Relaxed point defects in TiY3O6 (Ia-3)

Each is one defect in a periodic cell, named by the atoms that it adds and removes. Nearby atoms may have rearranged, and its site needn't be the most stable one. Unless it was free, the lattice is the bulk crystal's, which may come from another functional.

One Ti vacancy (O48Ti7Y24, net moment 4 μB), relaxed in r2SCAN+U:
79
Lattice="0 0 -10.362 0 10.362 0 10.362 0 0" pbc="T T T"
Y 7.844 5.537 -10.361
Y 7.792 0.373 -10.343
Y 5.216 2.627 -10.043
Y 0.019 7.792 -9.989
O 3.981 0.997 -9.519
O 0.843 3.981 -9.365
O 4.184 4.338 -9.162
O 8.754 9.098 -9.192
O 7.029 3.864 -9.091
O 1.74 6.569 -9.086
O 6.444 6.82 -9.086
O 9.169 1.714 -9.04
O 3.91 8.514 -9.045
O 9.084 6.445 -8.688
O 6.569 1.276 -8.622
O 1.322 9.169 -8.648
Ti 7.772 2.591 -7.772
Y 5.574 5.19 -7.812
Ti 2.591 7.772 -7.772
Ti 7.772 7.772 -7.772
Y 4.862 10.327 -7.808
Y 0.319 5.216 -7.735
Y 9.969 10.353 -7.731
O 8.974 3.905 -6.921
O 3.859 6.374 -6.895
O 6.459 9.098 -6.855
O 8.514 1.317 -6.452
O 6.374 3.467 -6.503
O 1.271 7.029 -6.498
O 9.099 8.723 -6.457
O 3.441 8.974 -6.457
O 0.997 0.843 -6.381
O 6.789 6.445 -6.351
O 4.338 1.2 -6.178
O 1.2 4.184 -6.024
Y 5.162 7.751 -5.554
Y 10.327 2.554 -5.5
Y 7.751 4.808 -5.2
Y 2.55 5.574 -5.172
Y 7.699 10.006 -5.182
Y 2.627 0.319 -5.146
Y 5.19 2.55 -4.788
Y 0.001 7.844 -4.825
O 3.467 3.859 -3.988
O 8.729 6.474 -4.011
O 6.82 1.276 -3.918
O 9.098 3.507 -3.903
O 4.011 6.789 -3.917
O 6.351 8.729 -3.888
O 1.674 9.084 -3.917
O 1.276 1.74 -3.793
O 6.445 4.011 -3.573
O 1.276 6.444 -3.542
O 9.07 9.192 -3.548
O 3.864 1.271 -3.333
Y 10.006 5.18 -2.663
Y 0.373 0.019 -2.57
Ti 2.591 2.591 -2.591
Ti 7.772 2.591 -2.591
Y 4.808 5.162 -2.611
Ti 2.591 7.772 -2.591
Ti 7.772 7.772 -2.591
Y 5.537 0.001 -2.518
O 1.317 3.91 -1.848
O 9.098 1.17 -1.608
O 6.474 6.351 -1.633
O 3.905 9.099 -1.639
O 3.905 3.441 -1.388
O 6.445 1.674 -1.278
O 8.723 3.905 -1.263
O 3.507 6.459 -1.264
O 9.192 6.814 -1.293
O 1.17 8.754 -1.264
O 1.714 1.322 -1.193
O 6.814 9.07 -1.17
Y 10.353 2.631 -0.393
Y 5.18 7.699 -0.356
Y 2.554 4.862 -0.035
Y 2.631 9.969 -0.009
